Relaxed structures from a DFT study of Ge on La's site in La2O3 (P-3m1)

They can include metastable forms and reference structures, such as a clean host or a free molecule. Learned potentials proposed many of the starting structures, and made any amorphous part.

A periodic cell (GeLa47O72, charge -1), relaxed in r2SCAN:
120
Lattice="0 13.632 0 11.8057 -6.816 0 0 -6.816 -12.2535" pbc="T T T"
O 5.793 -8 -11.413
O 11.792 -4.565 -11.379
O 7.897 -4.526 -11.365
O 9.948 -1.184 -11.413
O 3.949 2.252 -11.379
O 7.843 2.29 -11.365
O 11.764 -11.364 -11.325
O 9.81 -7.969 -11.349
O 3.977 -4.548 -11.325
O 1.967 -1.208 -11.348
O 5.93 -1.153 -11.349
La 7.809 -9.084 -10.714
La 11.784 -9.104 -10.697
La 5.927 -5.698 -10.677
La 9.834 -5.688 -10.69
La 1.967 -5.631 -10.723
La 3.957 -2.288 -10.697
La 7.931 -2.268 -10.714
La 1.967 1.082 -10.675
La 5.907 1.128 -10.69
La 9.814 1.118 -10.677
La 0.022 4.484 -10.641
La 3.913 4.484 -10.641
O 1.968 5.693 -10.428
O 9.79 -10.233 -9.158
O 7.821 -6.827 -9.231
O 1.967 -3.438 -9.188
O 5.951 -3.417 -9.158
O 9.86 -3.393 -9.237
O 0.009 -0.01 -9.204
O 3.926 -0.01 -9.204
O 7.919 -0.011 -9.231
O 5.881 3.423 -9.237
O 4.174 -6.693 -9.06
O 11.566 0.123 -9.06
O 1.967 3.107 -9.13
La 1.968 5.698 -7.766
La 9.814 -7.962 -7.692
La 3.959 -4.563 -7.676
La 7.861 -4.509 -7.655
La 1.967 -1.178 -7.669
La 5.927 -1.146 -7.692
La 9.873 -1.096 -7.668
La 7.88 2.307 -7.655
La 11.782 2.253 -7.676
La 5.868 5.72 -7.668
La 0.045 2.226 -7.648
La 3.89 2.226 -7.648
O 9.817 -5.677 -7.051
O 5.924 1.139 -7.051
O 0.04 4.533 -7.065
O 3.895 4.533 -7.065
O 11.782 -9.081 -7.029
O 3.959 -2.265 -7.029
O 7.903 -2.254 -7.017
O 7.837 4.562 -7.017
O 1.967 7.923 -7.042
O 5.937 -5.652 -6.937
O 1.968 1.05 -6.926
O 9.803 1.164 -6.937
O 9.809 -7.971 -5.282
O 5.931 -1.155 -5.282
O 3.915 -4.524 -5.209
O 7.823 -4.486 -5.188
O 1.968 -1.188 -5.233
O 9.883 -1.125 -5.21
O 0.038 2.265 -5.221
O 3.897 2.265 -5.221
O 7.918 2.33 -5.188
O 1.967 5.671 -5.221
O 5.858 5.691 -5.21
O 0.02 9.108 -5.209
La 11.767 -9.052 -4.572
La 9.819 -5.674 -4.574
La 3.974 -2.236 -4.572
La 7.899 -2.229 -4.56
La 5.921 1.142 -4.574
La 0.026 4.515 -4.573
La 3.909 4.515 -4.573
La 7.841 4.588 -4.56
La 1.967 7.921 -4.579
La 5.887 -5.668 -4.543
La 1.968 1.055 -4.469
La 9.854 1.148 -4.543
O 11.468 -6.7 -3.164
O 4.273 0.117 -3.164
O 9.801 -3.379 -3.056
O 7.872 0.001 -3.085
O 1.967 3.393 -3.061
O 5.94 3.437 -3.056
O 7.869 6.817 -3.085
O 5.766 -3.343 -2.984
O 9.974 3.473 -2.984
O 0.026 6.832 -3.034
O 3.909 6.832 -3.034
O 1.967 10.085 -2.93
Ge 1.967 -1.764 -1.87
La 5.785 -1.123 -1.564
La 9.956 5.693 -1.564
La 7.869 -4.539 -1.546
La 9.814 -1.164 -1.548
La 0.012 2.207 -1.529
La 3.923 2.207 -1.529
La 7.872 2.277 -1.546
La 1.967 5.624 -1.541
La 5.927 5.652 -1.548
La 0.024 9.029 -1.537
La 3.911 9.028 -1.537
O 9.798 -5.689 -0.86
O 7.811 -2.252 -0.911
O 11.783 -2.299 -0.89
O 3.515 -2.245 -0.868
O 5.943 1.127 -0.86
O 9.827 1.116 -0.899
O 3.957 4.517 -0.89
O 7.929 4.564 -0.911
O 1.967 7.879 -0.851
O 5.913 7.932 -0.899
O 0.42 11.387 -0.868
O 1.967 1.234 -0.807

A periodic cell (GeLa47O72, charge -3), relaxed in r2SCAN:
120
Lattice="0 13.632 0 11.8057 -6.816 0 0 -6.816 -12.2535" pbc="T T T"
O 5.808 -7.962 -11.409
O 3.988 2.18 -11.392
O 11.781 -11.365 -11.298
O 9.821 -7.978 -11.321
O 11.796 -4.702 -11.313
O 3.979 -4.555 -11.313
O 7.895 -4.51 -11.318
O 1.974 -1.256 -11.345
O 5.914 -1.157 -11.33
O 9.857 -1.075 -11.3
O 7.839 2.319 -11.312
La 0.011 4.436 -10.866
La 3.87 4.444 -10.839
La 7.801 -9.057 -10.688
La 11.79 -9.106 -10.669
La 5.913 -5.685 -10.667
La 9.809 -5.708 -10.668
La 1.972 -5.622 -10.68
La 3.96 -2.299 -10.674
La 7.921 -2.247 -10.677
La 1.995 1.053 -10.69
La 5.933 1.11 -10.67
La 9.825 1.169 -10.643
O 1.959 5.694 -10.436
O 7.805 -6.821 -9.243
O 9.884 -3.403 -9.25
O 0.044 -0.1 -9.156
O 3.918 -0.063 -9.185
O 7.879 0.032 -9.198
O 5.82 3.438 -9.248
O 9.847 -10.205 -9.129
O 1.981 -3.433 -9.133
O 5.893 -3.396 -9.135
O 2.014 3.087 -9.15
O 4.134 -6.639 -9.038
O 11.632 0.202 -9.001
La 1.963 5.72 -7.831
La 9.861 -7.989 -7.666
La 7.883 -4.52 -7.695
La 5.886 -1.157 -7.652
La 9.892 -1.088 -7.709
La 0.063 2.248 -7.705
La 3.882 2.264 -7.687
La 7.86 2.286 -7.683
La 5.849 5.722 -7.695
La 3.96 -4.542 -7.615
La 1.968 -1.183 -7.607
La 11.798 2.264 -7.618
O 9.853 -5.692 -7.108
O 7.895 -2.251 -7.069
O 5.886 1.13 -7.074
O 0.052 4.548 -7.097
O 3.88 4.564 -7.073
O 7.845 4.561 -7.064
O 5.947 -5.639 -6.957
O 9.8 1.178 -6.956
O 1.982 7.933 -6.988
O 11.804 -9.087 -6.923
O 3.942 -2.265 -6.927
O 1.972 1.052 -6.928
O 9.831 -7.966 -5.254
O 7.897 -4.513 -5.306
O 9.88 -1.127 -5.272
O 0.037 2.292 -5.279
O 3.896 2.305 -5.261
O 7.853 2.295 -5.299
O 5.863 5.692 -5.256
O 5.915 -1.154 -5.224
O 1.965 5.671 -5.21
O 3.935 -4.523 -5.119
O 1.966 -1.184 -5.138
O 0.017 9.101 -5.131
La 5.956 -5.65 -4.555
La 9.86 -5.664 -4.613
La 7.9 -2.275 -4.596
La 5.885 1.163 -4.603
La 0.009 4.537 -4.606
La 3.924 4.544 -4.601
La 7.855 4.539 -4.592
La 1.972 7.913 -4.551
La 1.97 1.088 -4.474
La 9.804 1.168 -4.55
La 11.78 -9.046 -4.442
La 3.95 -2.223 -4.409
O 11.501 -6.631 -3.185
O 4.221 0.207 -3.195
O 9.673 3.368 -3.197
O 6.09 -3.459 -3.135
O 9.789 -3.369 -3.095
O 7.904 0.016 -3.078
O 1.96 3.35 -3.055
O 5.963 3.447 -3.091
O 7.84 6.845 -3.095
O 11.797 -0.088 -3.032
O 3.947 6.756 -3.022
O 1.987 10.017 -2.928
La 9.855 -1.171 -1.551
La 5.952 -1.062 -1.601
La 5.895 5.638 -1.555
La 9.8 5.757 -1.56
La 7.857 -4.51 -1.546
La 0.027 2.175 -1.518
La 3.919 2.174 -1.526
La 7.911 2.311 -1.537
La 1.964 5.535 -1.547
La 3.908 8.915 -1.537
La 0.055 8.962 -1.487
Ge 2.092 11.481 -1.457
O 4.055 -2.332 -1.242
O 11.776 -2.334 -0.871
O 7.866 -2.244 -0.866
O 9.813 1.087 -0.871
O 5.964 1.165 -0.858
O 11.329 4.284 -0.897
O 3.966 4.482 -0.884
O 7.87 4.573 -0.862
O 1.991 7.743 -0.862
O 5.947 7.903 -0.879
O 9.799 -5.632 -0.831
O 1.974 1.262 -0.757
